Relaxed point defects in HfZr3O8 (I-42m)

Each is one defect in a periodic cell, named by the atoms that it adds and removes. Nearby atoms may have rearranged, and its site needn't be the most stable one. Unless it was free, the lattice is the bulk crystal's, which may come from another functional.

One interstitial Zn atom (Hf5O40ZnZr15, charge -1, atomic moments summing to 0.8 μB), loosely relaxed in r2SCAN:
61
Lattice="7.6267 2.5422 -5.2219 -2.5422 7.6267 -5.2219 7.6267 2.5422 5.2219" pbc="T T T"
O 6.388 8.818 -8.815
Zr 5.06 7.553 -7.858
Zr 7.599 10.124 -7.822
O 6.549 6.441 -6.926
O 3.893 8.919 -6.753
O 4.056 6.456 -6.237
O 6.402 8.917 -6.207
Hf 7.707 7.556 -5.509
Hf 2.617 7.595 -5.288
Zr 5.098 5.067 -5.189
Zr 5.083 10.125 -5.159
Zr 10.147 10.199 -5.165
Hf 12.653 12.689 -5.217
O 1.276 6.419 -4.267
O 6.449 6.455 -4.294
O 8.81 8.87 -4.325
O 3.778 3.786 -4.208
O 8.827 3.691 -4.105
O 3.658 8.924 -4.131
O 11.466 11.422 -4.117
O 6.287 3.788 -3.672
O 1.221 3.858 -3.665
O 8.98 6.137 -3.687
O 3.811 6.296 -3.748
O 11.385 8.875 -3.674
O 8.907 11.415 -3.627
O 6.022 9.16 -3.546
Zr 2.566 5.04 -2.671
Zn 7.378 7.495 -2.719
Zr 7.607 4.857 -2.564
Zr 10.056 7.591 -2.638
Zr 4.8 7.68 -2.581
Zr 7.623 10.073 -2.59
Zr 5.065 2.478 -2.539
O 6.225 6.229 -1.679
O 1.245 6.279 -1.666
O 9.301 9.253 -1.655
O 3.955 3.958 -1.64
O 11.472 6.419 -1.562
O 1.346 1.26 -1.49
O 8.933 3.786 -1.481
O 3.779 9.064 -1.439
O 1.43 3.783 -1.102
O 6.379 3.807 -0.997
O 11.42 3.808 -1.011
O 3.753 6.416 -1.037
O 8.965 6.367 -0.989
O 14.091 6.469 -1.012
O 3.956 1.435 -0.942
O 6.387 8.972 -0.91
Hf 5.029 5.079 -0.066
Hf 10.169 5.059 0.007
Zr 2.503 2.435 0.091
Zr 7.607 7.608 0.066
O 6.276 6.349 0.943
O 3.833 3.811 0.997
O 8.907 3.898 1.072
O 3.682 1.334 1.642
O 6.349 3.825 1.589
Zr 5.016 2.585 2.576
Zr 7.701 4.986 2.603

One interstitial S atom (Hf5O40SZr15, charge -2), loosely relaxed in r2SCAN:
61
Lattice="7.6267 2.5422 -5.2219 -2.5422 7.6267 -5.2219 7.6267 2.5422 5.2219" pbc="T T T"
O 6.08 8.811 -8.993
Zr 7.533 10.095 -7.873
Zr 5.242 7.47 -7.653
O 4.159 9.194 -6.992
O 6.633 6.264 -6.679
O 1.439 8.744 -6.269
O 6.434 8.762 -6.298
O 3.933 6.402 -5.968
Zr 5.098 10.172 -5.35
Zr 9.987 10.226 -5.449
Zr 5.274 5.001 -5.281
Hf 7.63 2.571 -5.217
Hf 7.706 7.522 -5.243
Hf 2.486 7.455 -5.019
O 10.988 11.94 -4.6
O 3.803 8.818 -4.374
O 8.461 9.165 -4.421
O 9.01 3.719 -4.293
O 0.99 6.367 -4.204
O 6.222 6.519 -4.177
O 3.905 4.045 -4.058
O 6.471 3.956 -3.756
O 1.327 8.771 -3.652
O 8.744 6.536 -3.567
O 6.164 9.201 -3.633
O 1.408 3.806 -3.533
O 3.535 6.536 -3.364
S 10.513 9.862 -3.119
O 12.242 8.042 -3.044
Zr 5.085 7.773 -2.751
Zr 5.187 2.485 -2.692
Zr 7.791 10.117 -2.638
Zr 7.548 5.173 -2.488
Zr 10.252 7.48 -2.492
Zr 2.658 4.972 -2.412
O 8.661 3.622 -1.793
O 3.605 8.736 -1.719
O 1.282 6.343 -1.649
O 6.245 6.472 -1.571
O 3.936 3.678 -1.452
O 8.763 8.671 -1.501
O 11.474 6.27 -1.327
O 14.089 6.292 -1.218
O 11.119 3.824 -1.102
O 6.221 8.952 -1.116
O 6.349 3.976 -1.049
O 8.865 6.256 -0.997
O 1.501 3.873 -0.884
O 3.673 6.151 -0.623
Zr 2.664 2.358 -0.112
Zr 7.474 7.646 -0.085
Hf 5.056 4.953 0.197
Hf 10.23 5.267 0.185
O 8.72 4.044 0.796
O 6.526 6.221 1.013
O 3.684 3.628 1.153
O 6.345 3.61 1.467
O 11.103 4.165 1.661
Zr 7.653 4.924 2.43
Zr 5.01 2.518 2.593
O 9.03 3.863 3.55

One interstitial S atom (Hf5O40SZr15), loosely relaxed in r2SCAN:
61
Lattice="7.6267 2.5422 -5.2219 -2.5422 7.6267 -5.2219 7.6267 2.5422 5.2219" pbc="T T T"
S 6.419 10.436 -9.326
Zr 5.073 7.51 -7.859
Zr 7.823 10.1 -7.477
O 4.055 8.966 -6.877
O 6.41 6.414 -6.709
O 1.409 8.891 -6.355
O 3.746 6.389 -6.266
O 8.92 11.38 -6.198
O 6.626 9.049 -6.042
Zr 5.089 5.217 -5.157
Hf 7.76 7.55 -5.213
Zr 5.116 10.127 -5.182
Zr 10.223 10.078 -5.174
Hf 2.481 7.584 -5.136
O 8.7 4.458 -4.388
O 3.743 3.915 -4.303
O 3.776 8.864 -4.289
O 6.318 6.505 -4.167
O 11.477 11.447 -4.238
O 1.383 6.315 -4.063
O 8.796 9.037 -4.11
O 6.295 3.901 -3.805
O 3.834 6.357 -3.65
O 8.752 6.647 -3.576
O 11.322 8.913 -3.625
O 6.232 9.048 -3.508
O -0.931 5.943 -3.353
Zr 5.264 2.522 -2.683
Zr 2.58 5.008 -2.692
Zr 7.652 10.282 -2.714
Zr 7.669 5.107 -2.601
Zr 5.125 7.608 -2.589
Zr 10.023 7.725 -2.484
O 3.918 3.796 -1.651
O 11.212 6.247 -1.705
O 3.68 8.926 -1.704
O 9.036 3.968 -1.574
O 6.344 6.254 -1.586
O 1.475 6.22 -1.395
O 8.725 8.956 -1.427
O 13.732 6.452 -1.256
O 6.444 3.79 -1.15
O 1.348 3.757 -1.085
O 3.934 6.387 -1.009
O 8.835 6.419 -0.979
O 6.044 8.622 -0.913
Zr 2.762 2.572 -0.148
Hf 5.193 5.046 -0.143
Hf 10.159 5.125 -0.063
Zr 7.57 7.679 0.088
O 3.883 3.842 0.928
O 8.938 3.868 1.014
O 6.299 6.225 1.052
O 6.406 3.75 1.448
O 3.788 1.287 1.513
O 11.456 3.951 1.549
O 8.875 6.333 1.562
Zr 4.975 2.639 2.46
Zr 7.597 5.083 2.554
O 8.735 3.663 3.599
Hf 7.261 2.496 4.803

One interstitial S atom (Hf5O40SZr15, charge +2), loosely relaxed in r2SCAN:
61
Lattice="7.6267 2.5422 -5.2219 -2.5422 7.6267 -5.2219 7.6267 2.5422 5.2219" pbc="T T T"
Zr 5.057 7.711 -7.927
Zr 7.687 10.238 -7.945
O 3.49 8.65 -7.051
O 6.202 6.389 -6.735
O 8.769 8.908 -6.653
O 6.064 8.884 -6.403
O 3.657 6.275 -6.096
Zr 10.361 10.574 -5.578
Hf 7.314 7.648 -5.418
Hf 2.451 7.794 -5.35
Zr 5.041 5.057 -5.178
S 10.097 8.395 -4.669
O 3.746 9.028 -4.394
O 11.638 11.429 -4.319
O 8.878 3.746 -4.182
O 3.68 3.741 -4.102
O 6.496 6.349 -4.114
O 1.389 6.459 -4.084
O 8.707 8.409 -3.858
O 8.999 11.262 -3.936
O 6.286 3.783 -3.775
O 6.349 8.981 -3.803
O -1.161 6.342 -3.671
O 3.992 6.282 -3.578
O 11.205 8.667 -3.5
O 1.004 4.084 -3.383
O 9.316 5.99 -3.29
Zr 7.653 4.929 -2.707
Zr 4.97 2.569 -2.648
Zr 2.534 5.194 -2.639
Zr 5.288 7.534 -2.592
Zr 7.608 10.235 -2.603
Zr 10.023 7.526 -2.08
O 3.907 8.974 -1.799
O 8.961 3.814 -1.459
O 3.787 3.925 -1.548
O 6.562 6.272 -1.526
O 11.551 6.347 -1.456
O 11.483 3.923 -1.368
O 8.78 9.001 -1.387
O 3.69 1.392 -1.21
O 6.372 3.676 -1.216
O 14 6.394 -1.119
O 6.318 8.854 -1.095
O 4.046 6.495 -1.035
O 1.057 3.726 -0.816
O 9.022 6.427 -0.671
Hf 5.265 5.01 -0.152
Hf 10.291 4.967 -0.076
Zr 2.567 2.68 0.085
Zr 7.727 2.68 0.083
Zr 7.584 7.689 0.167
O 4.137 3.708 0.927
O 6.118 6.437 1.042
O 9.008 3.966 1.145
O 3.801 1.3 1.38
O 6.512 3.922 1.428
Zr 5.128 2.638 2.402
Zr 7.61 5.137 2.719
O 8.839 3.757 3.657
Hf 7.683 2.629 5.079

One interstitial S atom (Hf5O40SZr15, charge +4), loosely relaxed in r2SCAN:
61
Lattice="7.6267 2.5422 -5.2219 -2.5422 7.6267 -5.2219 7.6267 2.5422 5.2219" pbc="T T T"
Zr 5.109 7.707 -7.863
Zr 7.72 10.192 -7.92
O 6.471 6.437 -6.907
O 3.816 8.953 -6.713
O 3.884 6.375 -6.309
O 1.295 8.831 -6.341
O 6.292 8.897 -6.335
Hf 7.786 7.739 -5.8
Hf 2.572 7.595 -5.306
Zr 5.061 4.98 -5.193
Hf -2.49 7.611 -5.228
Zr 10.151 10.192 -5.177
Zr 5.051 10.123 -5.13
O 6.559 6.798 -4.326
O 8.753 8.83 -4.326
O 1.358 6.43 -4.194
O 3.775 3.727 -4.106
O 8.852 3.84 -4.058
O 3.653 8.836 -4.087
O 11.47 11.5 -4.116
O 3.98 6.262 -3.709
O -1.2 6.373 -3.687
O 11.397 8.954 -3.681
O 8.91 11.337 -3.692
O 1.217 3.911 -3.588
O 6.26 3.926 -3.624
O 5.986 9.183 -3.523
O 8.658 6.401 -3.404
S 7.403 7.259 -3.121
Zr 5.063 2.465 -2.641
Zr 2.702 4.984 -2.647
Zr 4.755 7.802 -2.559
Zr 7.578 10.107 -2.598
Zr 10.345 7.707 -2.496
Zr 7.722 4.655 -2.4
O 6.578 6.497 -2.031
O 1.399 6.377 -1.674
O 8.942 8.863 -1.552
O 1.307 1.21 -1.466
O 8.999 3.627 -1.378
O 3.925 3.78 -1.446
O 11.502 6.411 -1.408
O 3.697 9.009 -1.418
O 1.414 3.751 -1.07
O 11.418 3.827 -1.08
O 3.949 6.403 -1.058
O 6.432 3.975 -0.951
O 8.873 6.204 -0.951
O 14.085 6.434 -0.994
O 6.304 8.827 -1.016
Zr 2.608 2.414 -0.067
Hf 10.146 5.002 0.047
Hf 4.96 5.014 0.124
Zr 7.71 7.63 0.088
O 6.294 6.36 0.859
O 8.852 3.903 1.136
O 3.596 3.868 1.178
O 3.754 1.357 1.49
O 6.224 3.819 1.589
Zr 4.981 2.563 2.643
Zr 7.645 4.998 2.609

One interstitial S atom (Hf5O40SZr15, charge +6), loosely relaxed in r2SCAN:
61
Lattice="7.6267 2.5422 -5.2219 -2.5422 7.6267 -5.2219 7.6267 2.5422 5.2219" pbc="T T T"
Zr 5.069 7.568 -7.8
Zr 7.565 10.326 -7.843
O 6.514 6.309 -6.695
O 3.807 8.937 -6.627
O 6.283 8.851 -6.53
O 1.356 8.675 -6.386
O 3.999 6.543 -6.127
Zr 10.009 10.431 -5.375
Zr 5.307 4.952 -5.317
Hf 7.405 7.672 -5.335
Hf 2.724 7.76 -5.051
Hf 7.61 2.54 -5.029
O 3.465 4.131 -4.731
O 1.596 6.078 -4.657
O 8.96 8.788 -4.464
S 10.175 7.659 -4.412
O 8.807 4.001 -4.066
O 6.595 6.297 -4.092
O 11.511 11.267 -4.061
O 3.929 9 -4.024
O 6.471 8.892 -3.944
O 6.222 3.723 -3.845
O -1.154 6.458 -3.832
O 1.31 8.901 -3.824
O 1.223 3.706 -3.477
O 3.875 6.471 -3.471
O 9.401 6.718 -3.318
O 10.934 8.573 -3.302
Zr 2.535 5.108 -2.757
Zr 5.203 7.784 -2.722
Zr 5.137 2.41 -2.613
Zr 7.631 5.158 -2.581
Zr 7.553 10.247 -2.569
O 3.812 3.7 -1.86
O 1.324 6.582 -1.841
O 11.966 6.693 -1.846
O 8.451 8.663 -1.789
O 1.425 1.592 -1.532
O 6.198 6.432 -1.478
Zr 10.179 7.628 -1.493
O 3.674 8.633 -1.516
O 8.914 3.796 -1.396
O 6.448 3.881 -1.322
O 11.357 4.136 -1.172
O 14.219 6.161 -1.211
O 6.147 9.119 -1.203
O 8.701 6.199 -0.919
O 1.684 4.264 -0.446
O 3.408 5.966 -0.418
Zr 2.667 2.33 -0.13
Zr 7.625 2.55 -0.111
Hf 5.304 5.055 -0.14
Zr 7.41 7.788 -0.087
Hf 9.961 4.979 0.185
O 3.748 3.969 0.751
O 6.123 6.422 1.129
O 8.766 3.723 1.204
O 6.242 3.832 1.248
O 11.382 3.853 1.398
Zr 7.488 4.955 2.49
Zr 5.153 2.505 2.639

One interstitial S atom (Hf5O40SZr15, charge -1, atomic moments summing to 0.8 μB), loosely relaxed in r2SCAN:
61
Lattice="7.6267 2.5422 -5.2219 -2.5422 7.6267 -5.2219 7.6267 2.5422 5.2219" pbc="T T T"
O 6.159 8.856 -8.962
Zr 7.55 10.134 -7.88
Zr 5.305 7.543 -7.626
O 4.116 9.163 -6.966
O 6.607 6.258 -6.673
O 1.441 8.741 -6.329
O 6.425 8.773 -6.25
O 3.94 6.425 -5.98
Zr 9.971 10.256 -5.45
Zr 5.247 5.011 -5.263
Zr 5.089 10.163 -5.322
Hf 7.633 2.598 -5.201
Hf 7.694 7.515 -5.214
Hf 2.502 7.489 -5.053
O 11.075 11.872 -4.535
O 8.483 9.14 -4.39
O 8.974 3.787 -4.264
O 3.733 8.897 -4.332
O 1.063 6.346 -4.218
O 6.223 6.504 -4.156
O 3.896 3.992 -4.064
O 6.442 3.95 -3.736
O 1.286 8.792 -3.704
O 8.734 6.494 -3.567
O 6.128 9.137 -3.615
O 1.416 3.772 -3.539
O 3.569 6.517 -3.41
S 10.663 9.693 -3.189
O 12.118 8.183 -3.112
Zr 5.196 2.534 -2.679
Zr 5.069 7.715 -2.69
Zr 7.701 10.117 -2.669
Zr 7.559 5.136 -2.496
Zr 10.172 7.409 -2.462
Zr 2.623 5.003 -2.434
O 8.662 3.615 -1.747
O 1.269 6.371 -1.652
O 3.574 8.73 -1.721
O 1.398 1.318 -1.643
O 8.716 8.683 -1.561
O 3.912 3.704 -1.477
O 6.255 6.427 -1.538
O 11.491 6.288 -1.356
O 14.077 6.292 -1.192
O 6.331 3.936 -1.053
O 11.128 3.851 -1.139
O 6.192 8.934 -1.085
O 8.884 6.25 -0.983
O 1.48 3.882 -0.891
O 3.684 6.196 -0.702
Zr 2.678 2.373 -0.123
Zr 7.486 7.66 -0.072
Hf 5.063 4.994 0.13
Hf 10.244 5.231 0.187
O 8.789 3.964 0.873
O 6.512 6.255 1.04
O 3.706 3.662 1.124
O 6.318 3.714 1.488
O 11.246 4.033 1.583
Zr 7.665 4.951 2.462
Zr 5.027 2.505 2.551

One interstitial S atom (Hf5O40SZr15, charge +1, atomic moments summing to 0.8 μB), loosely relaxed in r2SCAN:
61
Lattice="7.6267 2.5422 -5.2219 -2.5422 7.6267 -5.2219 7.6267 2.5422 5.2219" pbc="T T T"
S 6.347 10.242 -9.176
Zr 5.003 7.504 -7.822
Zr 7.976 10.125 -7.479
O 3.907 8.896 -6.791
O 6.383 6.451 -6.689
O 3.731 6.361 -6.226
O 8.947 11.367 -6.162
O 6.649 9.069 -6.058
Hf 7.766 7.544 -5.262
Hf 2.45 7.663 -5.213
Zr 5.125 10.11 -5.165
Zr 5.099 5.243 -5.126
Zr 10.226 10.072 -5.09
O 8.631 4.212 -4.534
O 3.74 3.878 -4.299
O 3.711 8.891 -4.243
O 11.497 11.447 -4.194
O 1.38 6.382 -4.056
O 6.424 6.469 -4.124
O 8.761 8.949 -4.074
O 6.279 3.876 -3.816
O 8.971 6.453 -3.746
O 3.901 6.327 -3.599
O 11.27 8.939 -3.563
O 6.178 9.039 -3.51
O -0.977 6.002 -3.323
Zr 5.217 2.52 -2.673
Zr 2.59 4.977 -2.734
Zr 7.661 5.125 -2.665
Zr 7.611 10.264 -2.693
Zr 5.099 7.629 -2.525
Zr 10.018 7.692 -2.496
O 9.075 3.967 -1.722
O 11.197 6.21 -1.723
O 3.711 8.98 -1.668
O 3.925 3.845 -1.621
O 6.398 6.305 -1.569
O 1.543 6.192 -1.368
O 8.748 8.95 -1.432
O 13.69 6.504 -1.273
O 1.307 3.711 -1.174
O 6.498 3.795 -1.199
O 3.786 1.296 -1.075
O 8.826 6.41 -1.062
O 4.011 6.472 -0.924
O 6.128 8.738 -0.858
Hf 5.257 5.05 -0.171
Hf 10.167 5.132 -0.125
Zr 2.709 2.697 -0.035
Zr 7.603 7.65 0.065
O 3.964 3.903 0.945
O 8.975 3.859 0.938
O 6.272 6.28 1.076
O 6.442 3.778 1.405
O 3.718 1.353 1.529
O 8.851 6.366 1.482
O 11.494 3.87 1.585
Zr 5.024 2.668 2.442
Zr 7.576 5.119 2.543
O 8.613 3.612 3.488
Hf 7.244 2.584 4.822

One interstitial S atom (Hf5O40SZr15, charge +3, atomic moments summing to 0.8 μB), loosely relaxed in r2SCAN:
61
Lattice="7.6267 2.5422 -5.2219 -2.5422 7.6267 -5.2219 7.6267 2.5422 5.2219" pbc="T T T"
Zr 5.075 7.74 -7.937
Zr 7.701 10.239 -7.931
O 3.519 8.66 -7.028
O 6.211 6.387 -6.743
O 8.803 8.934 -6.645
O 6.091 8.913 -6.451
O 3.683 6.268 -6.13
Zr 10.36 10.514 -5.572
Hf 7.283 7.637 -5.451
Hf 2.484 7.773 -5.342
Zr 5.053 5.041 -5.168
S 10.057 8.205 -4.623
O 3.763 9.02 -4.369
O 11.631 11.415 -4.322
O 8.87 3.76 -4.163
O 3.666 3.742 -4.081
O 6.502 6.344 -4.121
O 1.392 6.465 -4.09
O 8.703 8.424 -3.952
O 9.001 11.241 -3.926
O 6.289 3.773 -3.789
O 6.36 8.972 -3.821
O -1.158 6.364 -3.705
O 3.991 6.291 -3.599
O 11.017 8.825 -3.575
O 0.962 4.107 -3.378
O 9.3 6.024 -3.289
Zr 4.979 2.552 -2.653
Zr 7.655 4.934 -2.709
Zr 2.544 5.179 -2.648
Zr 5.281 7.546 -2.609
Zr 7.581 10.244 -2.564
Zr 10.04 7.486 -2.022
O 3.875 8.948 -1.764
O 1.245 1.277 -1.511
O 3.801 3.905 -1.534
O 6.557 6.29 -1.525
O 8.985 3.835 -1.446
O 11.564 6.324 -1.422
O 8.78 8.973 -1.407
O 11.512 3.906 -1.348
O 3.714 1.366 -1.201
O 6.403 3.671 -1.237
O 14.013 6.389 -1.144
O 6.312 8.895 -1.123
O 4.012 6.46 -1.039
O 1.11 3.789 -0.804
O 9.034 6.417 -0.644
Hf 5.292 4.997 -0.189
Hf 10.309 4.931 -0.053
Zr 2.566 2.633 0.078
Zr 7.744 2.677 0.081
Zr 7.573 7.693 0.154
O 4.091 3.806 0.972
O 6.065 6.443 1.04
O 9.003 3.965 1.179
O 3.806 1.329 1.383
O 6.506 3.92 1.403
Zr 5.13 2.638 2.407
Zr 7.609 5.124 2.699
Hf 7.669 2.632 5.1

One interstitial S atom (Hf5O40SZr15, charge +5, atomic moments summing to 0.9 μB), loosely relaxed in r2SCAN:
61
Lattice="7.6267 2.5422 -5.2219 -2.5422 7.6267 -5.2219 7.6267 2.5422 5.2219" pbc="T T T"
Zr 4.967 7.722 -7.903
Zr 7.658 10.274 -7.884
O 6.304 6.332 -6.957
O 3.714 8.95 -6.654
O 6.174 8.936 -6.351
O 3.771 6.371 -6.267
O 1.217 8.775 -6.232
Hf 7.624 7.633 -6.122
Hf 7.651 2.642 -5.152
Zr 5.056 5.018 -5.197
Zr 10.191 10.243 -5.198
Hf 2.656 7.708 -5.13
O 6.76 6.721 -4.439
O 8.49 8.537 -4.434
O 1.432 6.333 -4.343
O 3.765 3.726 -4.075
O 11.494 11.53 -4.071
O 8.908 3.871 -4.007
O 3.911 8.866 -3.979
O 6.297 3.964 -3.66
O 4.047 6.271 -3.677
O 1.359 8.912 -3.695
O 11.217 8.981 -3.679
O 8.962 11.289 -3.654
O 1.166 3.843 -3.624
O -1.142 6.301 -3.609
O 8.836 6.441 -3.476
S 7.622 7.627 -3.479
O 6.417 8.807 -3.467
Zr 2.659 4.998 -2.693
Zr 5.082 2.549 -2.626
Zr 7.691 4.914 -2.428
Zr 10.351 7.59 -2.404
Zr 4.893 7.668 -2.405
Zr 7.563 10.344 -2.427
O 6.565 6.568 -1.858
O 8.696 8.702 -1.842
O 1.329 6.383 -1.728
O 1.229 1.343 -1.381
O 8.935 3.745 -1.38
O 3.904 3.767 -1.431
O 11.561 6.361 -1.344
O 3.69 8.901 -1.342
O 1.444 3.782 -1.14
O 11.381 3.809 -1.042
O 6.404 3.946 -1.017
O 3.861 6.349 -1.041
O 8.987 6.271 -0.956
O 14.037 6.37 -1.046
O 6.265 8.987 -0.945
Zr 2.589 2.527 0.01
Zr 7.569 2.567 0.011
Zr 7.628 7.629 -0.007
Hf 4.963 5.004 0.094
Hf 10.132 4.996 0.077
O 6.215 6.359 0.871
O 8.887 3.748 1.213
O 3.712 3.844 1.247
O 6.263 3.79 1.523
Zr 7.592 4.977 2.545
Zr 5.079 2.542 2.7

One interstitial F atom (FHf5O40Zr15, charge +2, atomic moments summing to 0.9 μB), loosely relaxed in r2SCAN:
61
Lattice="7.6267 2.5422 -5.2219 -2.5422 7.6267 -5.2219 7.6267 2.5422 5.2219" pbc="T T T"
Zr 5.073 7.661 -7.892
Zr 7.826 9.97 -7.888
O 6.316 6.453 -6.755
O 3.852 8.87 -6.735
O 3.772 6.315 -6.265
O 1.311 8.91 -6.334
O 6.458 9.014 -6.312
O 8.776 11.349 -6.32
Zr 5.1 5.09 -5.255
Hf 2.524 7.625 -5.301
Hf 7.599 7.631 -5.278
Zr 5.001 10.098 -5.191
Zr 10.115 10.126 -5.217
O 1.314 6.365 -4.166
O 6.385 6.359 -4.162
O 8.856 8.848 -4.172
O 3.89 3.807 -4.141
O 3.725 8.836 -4.131
O 11.412 11.422 -4.149
O -1.267 6.372 -3.756
O 6.445 3.779 -3.745
O 3.857 6.322 -3.667
O 8.946 6.281 -3.719
O 6.291 8.868 -3.731
O 11.434 8.914 -3.657
O 8.925 11.437 -3.728
Zr 2.6 5.035 -2.677
Zr 7.492 5.238 -2.701
Zr 7.682 10.088 -2.711
Zr 5.129 2.542 -2.617
Zr 10.174 7.589 -2.585
Zr 5.022 7.652 -2.605
O 8.883 3.755 -2.424
O 8.908 8.922 -1.551
O 3.76 3.797 -1.546
O 1.366 6.246 -1.515
O 11.482 6.303 -1.522
O 6.36 6.41 -1.504
O 3.759 8.942 -1.518
O 1.186 3.756 -1.076
O 6.208 3.766 -1.094
O 14.064 6.42 -1.103
O 9.004 6.471 -1.069
O 6.327 8.954 -1.116
O 8.672 4.04 -1.038
O 3.873 6.388 -1.038
Zr 2.673 2.682 -0.093
Zr 7.629 7.658 -0.065
Hf 4.916 10.045 -0.087
Hf 5.119 5.126 -0.011
Hf 10.247 5.138 0.021
F 1.275 1.221 0.476
O 8.957 3.778 1.056
O 3.864 3.874 1.059
O 6.381 6.345 1.054
O 3.727 1.309 1.467
O 6.376 3.779 1.507
O 8.946 6.338 1.497
Zr 5.034 2.537 2.528
Zr 7.543 5.189 2.583
O 8.953 3.867 3.255

One interstitial F atom (FHf12O96Zr36, charge -1), relaxed in r2SCAN:
145
Lattice="-7.6267 -7.6267 -5.2219 7.6267 -7.6267 -5.2219 5.0844 -5.0844 10.4438" pbc="T T T"
O 1.229 -13.976 -9.429
Zr -0.032 -12.724 -7.837
O 1.307 -13.958 -6.831
O 3.798 -11.476 -6.828
O -1.272 -11.399 -6.825
O 1.269 -11.455 -6.261
O 1.374 -16.491 -6.232
O -1.238 -13.902 -6.221
O -3.81 -11.422 -6.236
Hf 2.535 -12.734 -5.35
Zr 0.007 -15.256 -5.245
Zr 5.075 -10.189 -5.225
Zr -0.027 -10.134 -5.244
Hf 7.593 -7.615 -5.185
O 1.184 -8.755 -4.258
O 1.303 -13.934 -4.232
O 3.77 -11.518 -4.241
O -1.346 -11.441 -4.216
O -3.852 -8.857 -4.217
O 6.335 -8.906 -4.203
O -1.314 -6.376 -4.194
O 3.783 -6.402 -4.189
O 3.972 -14.265 -3.688
O 1.092 -11.207 -3.684
O -3.84 -6.339 -3.653
O 1.324 -16.499 -3.636
O -1.229 -13.981 -3.609
O 6.273 -11.45 -3.598
O 3.793 -8.965 -3.627
O -1.297 -8.912 -3.65
O 6.337 -6.377 -3.636
O 1.23 -6.293 -3.63
Zr 4.949 -12.771 -2.674
Zr 0.075 -12.674 -2.674
Zr 2.471 -15.157 -2.571
Zr 2.582 -10.288 -2.584
Zr -2.502 -10.233 -2.612
Zr 7.592 -10.207 -2.599
Zr -5.066 -7.671 -2.628
Zr 0.042 -7.683 -2.634
Zr 5.053 -7.661 -2.606
Zr -2.523 -5.144 -2.606
Zr 2.521 -5.076 -2.602
F 2.555 -12.72 -2.516
O 3.695 -16.566 -1.628
O 6.313 -13.879 -1.578
O -1.254 -11.539 -1.575
O -3.721 -8.88 -1.624
O 1.424 -8.855 -1.628
O 6.476 -8.771 -1.61
O -1.251 -6.405 -1.581
O 3.84 -6.31 -1.581
O 1.274 -3.788 -1.566
O 1.001 -14.147 -1.515
O 4.066 -11.268 -1.504
O 3.779 -14.046 -0.98
O -3.792 -11.44 -1.031
O 1.291 -11.385 -0.986
O -1.156 -8.966 -1.047
O 3.962 -8.803 -0.974
O -3.793 -6.363 -1.033
O 1.293 -6.331 -1.019
O -1.274 -3.869 -0.997
O 6.533 -11.251 -0.937
Zr 2.526 -12.722 0.016
Zr 7.607 -12.691 0.02
Zr -2.512 -7.697 -0.026
Zr 2.573 -7.634 -0.011
Hf 0.008 -5.118 -0.002
Hf 5.064 -5.076 -0.021
Zr 2.495 -2.522 0.001
Hf 5.065 -15.256 0.055
Hf 0.01 -10.188 0.069
Hf 5.096 -10.182 0.061
O -3.693 -9.105 0.936
O 3.803 -16.548 1.003
O 1.251 -13.986 1.025
O 6.317 -13.976 1.022
O 3.8 -11.461 1.033
O -1.27 -11.44 1.03
O 8.899 -11.407 1.041
O 1.302 -8.914 1.001
O 6.407 -8.898 1.03
O -1.221 -6.371 1.015
O 3.856 -6.346 1.033
O 1.195 -3.809 1.025
O 6.318 -16.513 1.563
O 3.795 -14.004 1.587
O 8.858 -13.96 1.578
O 1.252 -11.437 1.599
O 6.318 -11.43 1.609
O -1.235 -8.91 1.576
O 3.847 -8.927 1.598
O 1.279 -6.354 1.57
O 3.762 -3.786 1.57
O 1.25 -1.271 1.585
Zr 7.614 -15.265 2.603
Zr 2.494 -15.239 2.632
Zr -0.047 -12.676 2.637
Zr 5.048 -12.707 2.632
Zr 10.148 -12.734 2.628
Zr -2.601 -10.142 2.582
Zr 2.524 -10.136 2.629
Zr 7.634 -10.143 2.608
Zr -0.049 -7.557 2.621
Zr 5.094 -7.597 2.639
Zr 2.538 -5.079 2.601
O 1.19 -13.99 3.643
O 6.285 -14.033 3.62
O 8.859 -11.482 3.65
O 6.273 -8.98 3.637
O 1.205 -8.893 3.62
O 3.714 -6.391 3.642
O 1.337 -3.785 3.642
O -1.297 -11.395 3.652
O 3.781 -11.431 3.652
O 8.822 -14.022 4.209
O 3.724 -13.948 4.194
O 6.323 -11.493 4.211
O 11.41 -11.486 4.205
O 1.243 -11.438 4.207
O 8.788 -8.971 4.227
O 3.73 -8.91 4.221
O -1.343 -8.835 4.182
O 1.212 -6.367 4.2
O 6.169 -6.514 4.276
Hf 2.502 -12.686 5.232
Hf 7.611 -12.704 5.208
Zr 5.064 -10.174 5.226
Zr 10.134 -10.185 5.213
Zr -0.049 -10.141 5.205
Hf 2.501 -7.622 5.208
Hf 7.588 -7.628 5.246
Hf 2.537 -2.58 5.206
Zr 5.06 -5.107 5.253
O 1.225 -8.859 6.22
O 6.309 -8.876 6.261
O 3.776 -6.412 6.252
O 3.782 -8.921 6.82
O 8.874 -8.898 6.8
O 6.338 -6.348 6.832
O 3.825 -3.909 6.818
Zr 5.054 -7.641 7.831
O 3.737 -6.419 8.877
O 6.281 -6.324 9.435
